Relaxed structures: F-43m InSb(111)A on P-3m1 CaMg2Bi2(0001)

4 cells of InSb(111)A on 4 of CaMg2Bi2(0001), with [01-1] along [11-20]; the film is strained by +2.6% and +2.6% in the plane and −1.4% along its normal. The learned potential PET-MAD placed the film on the substrate, for up to three pairs of terminations. DFT then relaxed up to 6 Å on each side of the interface, with the rest of the substrate held and the rest of the film rigid, and the same atoms of each slab alone.

The interface (24 Bi, 12 Ca, 24 In, 24 Mg and 24 Sb atoms), relaxed in r2SCAN+rVV10:
108
Lattice="9.4682 0 0 -4.7341 8.1997 0 0 0 60.48" pbc="T T F"
Mg 2.366 1.37 7.864
Mg 7.1 1.37 7.864
Mg -0.001 5.47 7.864
Mg 4.733 5.47 7.864
Bi 0.001 2.736 8.483
Bi 4.735 2.736 8.483
Bi -2.366 6.836 8.483
Bi 2.368 6.836 8.483
Ca 0.005 0.002 10.452
Ca 4.739 0.002 10.452
Ca -2.362 4.101 10.452
Ca 2.372 4.101 10.452
Bi 2.367 1.367 12.312
Bi 7.101 1.367 12.312
Bi 0 5.466 12.312
Bi 4.734 5.466 12.312
Mg 0 2.733 13.305
Mg 4.734 2.733 13.305
Mg -2.367 6.833 13.305
Mg 2.367 6.833 13.305
Mg 2.367 1.367 15.274
Mg 7.101 1.367 15.274
Mg 0 5.466 15.274
Mg 4.734 5.466 15.274
Bi 0 2.733 16.267
Bi 4.734 2.733 16.267
Bi -2.367 6.833 16.267
Bi 2.367 6.833 16.267
Ca 0 0 18.115
Ca 4.734 0 18.115
Ca -2.367 4.1 18.115
Ca 2.367 4.1 18.115
Bi 2.367 1.367 19.963
Bi 7.101 1.367 19.963
Bi 0 5.466 19.963
Bi 4.734 5.466 19.963
Mg 0 2.733 20.956
Mg 4.734 2.733 20.956
Mg -2.367 6.833 20.956
Mg 2.367 6.833 20.956
Mg 2.367 1.367 22.925
Mg 7.101 1.367 22.925
Mg 0 5.466 22.925
Mg 4.734 5.466 22.925
Bi 0 2.72 23.919
Bi 4.734 2.731 23.937
Bi -2.375 6.836 23.919
Bi 2.377 6.837 23.92
Ca 2.366 4.095 25.754
Ca 7.1 4.093 25.756
Ca 0.001 8.192 25.758
Ca 4.736 8.193 25.791
Bi -0.004 5.455 27.386
Bi 2.34 1.34 27.699
Bi 7.133 1.336 27.705
Bi 4.733 5.493 27.7
Mg 4.736 2.724 28.517
Mg 0.003 2.885 28.552
Mg -2.225 6.741 28.551
Mg 2.219 6.734 28.559
In 2.222 1.275 30.822
In 7.271 1.299 30.819
In 4.769 5.668 30.823
Sb 4.742 2.754 31.44
Sb 0.009 3.03 31.414
Sb -2.06 6.686 31.408
Sb 2.154 6.727 31.415
In -0.003 2.719 34.231
In -2.367 6.822 34.227
In 2.362 6.823 34.237
In 4.732 2.727 34.288
Sb 2.356 4.093 35.119
Sb 7.103 4.093 35.119
Sb -0.005 8.19 35.119
Sb 4.731 8.188 35.097
In 4.718 0.002 37.95
In 9.452 0.002 37.95
In 2.351 4.102 37.95
In 7.085 4.102 37.95
Sb 2.351 1.369 38.831
Sb 7.085 1.369 38.831
Sb -0.016 5.468 38.831
Sb 4.718 5.468 38.831
In 2.351 1.369 41.664
In 7.085 1.369 41.664
In -0.016 5.468 41.664
In 4.718 5.468 41.664
Sb -0.016 2.735 42.545
Sb 4.718 2.735 42.545
Sb -2.383 6.835 42.545
Sb 2.351 6.835 42.545
In -0.016 2.735 45.379
In 4.718 2.735 45.379
In -2.383 6.835 45.379
In 2.351 6.835 45.379
Sb 4.718 0.002 46.26
Sb 9.452 0.002 46.26
Sb 2.351 4.102 46.26
Sb 7.085 4.102 46.26
In 4.729 0.119 49.112
In 2.464 4.039 49.114
In 6.993 4.038 49.114
In 4.725 8.197 49.131
Sb -0.006 5.468 49.711
Sb 2.346 1.355 50.081
Sb 7.107 1.356 50.087
Sb 4.73 5.479 50.087
In -0.014 5.46 52.646

The strained slab of F-43m InSb(111)A alone (24 In and 24 Sb atoms), relaxed in r2SCAN+rVV10:
48
Lattice="9.4682 0 0 -4.7341 8.1997 0 0 0 34.56" pbc="T T F"
In 2.185 1.224 6.616
In 7.283 1.249 6.615
Sb -0.005 3.025 6.619
In 4.755 5.669 6.617
Sb -2.048 6.633 6.617
Sb 2.102 6.673 6.618
Sb 4.727 2.72 6.67
In 0.007 2.725 9.479
In 4.74 2.717 9.545
In -2.348 6.81 9.476
In 2.368 6.814 9.478
Sb -2.357 4.085 10.415
Sb 2.366 4.088 10.414
Sb 0.007 8.179 10.415
Sb 4.742 8.183 10.396
In 2.362 4.087 13.24
In 7.096 4.087 13.24
In -0.005 8.187 13.24
In 4.729 8.187 13.24
Sb 2.361 1.354 14.121
Sb 7.096 1.354 14.121
Sb -0.006 5.454 14.121
Sb 4.729 5.454 14.121
In 2.362 1.354 16.954
In 7.096 1.354 16.954
In -0.005 5.454 16.954
In 4.729 5.454 16.954
Sb -0.006 2.72 17.835
Sb 4.729 2.72 17.835
Sb -2.373 6.82 17.835
Sb 2.361 6.82 17.835
In -0.005 2.72 20.669
In 4.729 2.72 20.669
In -2.372 6.82 20.669
In 2.362 6.82 20.669
Sb 2.361 4.087 21.55
Sb 7.096 4.087 21.55
Sb -0.006 8.187 21.55
Sb 4.729 8.187 21.55
In 4.739 0.104 24.402
In 2.474 4.024 24.404
In 7.003 4.023 24.404
In 4.735 8.183 24.421
Sb 0.005 5.453 25.001
Sb 2.357 1.34 25.371
Sb 7.117 1.341 25.377
Sb 4.74 5.464 25.377
In -0.004 5.445 27.936

The interface (24 Bi, 12 Ca, 24 In, 24 Mg and 24 Sb atoms), relaxed in r2SCAN+rVV10:
108
Lattice="9.4682 0 0 -4.7341 8.1997 0 0 0 56" pbc="T T F"
Mg 2.366 1.37 6.522
Mg 7.1 1.37 6.522
Mg -0.001 5.47 6.522
Mg 4.733 5.47 6.522
Bi 0.001 2.736 7.142
Bi 4.735 2.736 7.142
Bi -2.366 6.836 7.142
Bi 2.368 6.836 7.142
Ca 0.005 0.002 9.11
Ca 4.739 0.002 9.11
Ca -2.362 4.101 9.11
Ca 2.372 4.101 9.11
Bi 2.367 1.367 10.97
Bi 7.101 1.367 10.97
Bi 0 5.466 10.97
Bi 4.734 5.466 10.97
Mg 0 2.733 11.963
Mg 4.734 2.733 11.963
Mg -2.367 6.833 11.963
Mg 2.367 6.833 11.963
Mg 2.367 1.367 13.932
Mg 7.101 1.367 13.932
Mg 0 5.466 13.932
Mg 4.734 5.466 13.932
Bi 0 2.733 14.925
Bi 4.734 2.733 14.925
Bi -2.367 6.833 14.925
Bi 2.367 6.833 14.925
Ca 0 0 16.773
Ca 4.734 0 16.773
Ca -2.367 4.1 16.773
Ca 2.367 4.1 16.773
Bi 2.367 1.367 18.621
Bi 7.101 1.367 18.621
Bi 0 5.466 18.621
Bi 4.734 5.466 18.621
Mg 0 2.733 19.614
Mg 4.734 2.733 19.614
Mg -2.367 6.833 19.614
Mg 2.367 6.833 19.614
Mg 2.367 1.367 21.583
Mg 7.101 1.367 21.583
Mg 0 5.466 21.583
Mg 4.734 5.466 21.583
Bi -2.369 6.814 22.547
Bi 0.005 2.738 22.589
Bi 4.721 2.746 22.595
Bi 2.37 6.85 22.596
Ca 2.352 4.133 24.432
Ca -4.583 8.128 24.417
Ca -0.137 8.149 24.373
Ca -2.368 4.208 24.487
Bi 7.111 1.276 25.673
Bi 0.125 5.586 26.319
Bi 4.555 5.563 26.432
Bi 2.348 1.128 26.654
Mg 4.652 2.726 26.987
Mg 0.089 2.798 27.037
Mg -2.356 6.44 27.521
Mg 2.317 7.196 27.474
Sb 7.089 2.792 28.2
In 0.156 5.07 29.559
In 4.787 5.19 29.576
In 2.308 1.058 29.789
In 6.987 1.231 30.525
Sb -2.263 6.515 30.53
Sb 2.408 6.645 30.488
Sb 4.485 2.58 30.843
Sb 0.037 2.464 30.883
In -2.314 6.665 33.503
In 2.415 6.656 33.454
In 4.748 2.58 33.64
In 0.093 2.572 33.668
Sb 2.415 3.939 34.431
Sb 7.149 3.939 34.431
Sb 0.047 8.039 34.431
Sb 4.782 8.039 34.431
In 2.415 3.939 37.265
In 7.149 3.939 37.265
In 0.048 8.039 37.265
In 4.782 8.039 37.265
Sb 2.414 1.206 38.146
Sb 7.149 1.206 38.146
Sb 0.047 5.306 38.146
Sb 4.782 5.306 38.146
In 2.415 1.206 40.979
In 7.149 1.206 40.979
In 0.048 5.306 40.979
In 4.782 5.306 40.979
Sb 0.047 2.573 41.86
Sb 4.782 2.573 41.86
Sb -2.32 6.673 41.86
Sb 2.414 6.673 41.86
In 0.048 2.573 44.694
In 4.782 2.573 44.694
In -2.32 6.673 44.694
In 2.415 6.673 44.694
Sb 2.416 3.939 45.522
Sb 7.151 3.921 45.581
Sb 0.063 8.047 45.581
Sb 4.768 8.05 45.582
In 2.422 3.943 48.344
In -2.311 4.605 48.324
In -4.107 7.713 48.326
In -0.513 7.717 48.331
Sb 2.42 1.286 49.578
Sb 0.119 5.271 49.575
Sb 4.726 5.27 49.575

The strained slab of F-43m InSb(111)A alone (24 In and 24 Sb atoms), relaxed in r2SCAN+rVV10:
48
Lattice="9.4682 0 0 -4.7341 8.1997 0 0 0 35.84" pbc="T T F"
Sb 7.109 4.02 6.978
In 7.09 1.587 8.75
In 5.015 5.237 8.743
In -0.263 5.255 8.75
Sb 2.37 6.757 9.352
In 2.339 1.32 9.901
Sb -0.047 2.688 10.035
Sb 4.737 2.671 10.012
Sb -2.37 6.766 10.005
In 2.354 6.771 12.415
In 0.003 2.659 12.836
In 4.707 2.659 12.819
In -2.379 6.786 12.813
Sb 2.352 4.037 13.609
Sb 7.086 4.037 13.609
Sb -0.015 8.137 13.609
Sb 4.719 8.137 13.609
In 2.352 4.037 16.442
In 7.086 4.037 16.442
In -0.015 8.137 16.442
In 4.719 8.137 16.442
Sb 2.352 1.304 17.324
Sb 7.086 1.304 17.324
Sb -0.015 5.404 17.324
Sb 4.719 5.404 17.324
In 2.352 1.304 20.157
In 7.086 1.304 20.157
In -0.015 5.404 20.157
In 4.719 5.404 20.157
Sb -0.015 2.67 21.038
Sb 4.719 2.67 21.038
Sb -2.382 6.77 21.038
Sb 2.352 6.77 21.038
In -0.015 2.671 23.872
In 4.719 2.671 23.872
In -2.382 6.77 23.872
In 2.352 6.77 23.872
Sb 2.354 4.036 24.7
Sb 7.089 4.019 24.759
Sb 0.001 8.145 24.759
Sb 4.706 8.147 24.76
In 2.36 4.041 27.522
In -2.374 4.703 27.502
In -4.17 7.811 27.504
In -0.575 7.815 27.509
Sb 2.358 1.384 28.755
Sb 0.057 5.369 28.752
Sb 4.664 5.368 28.752
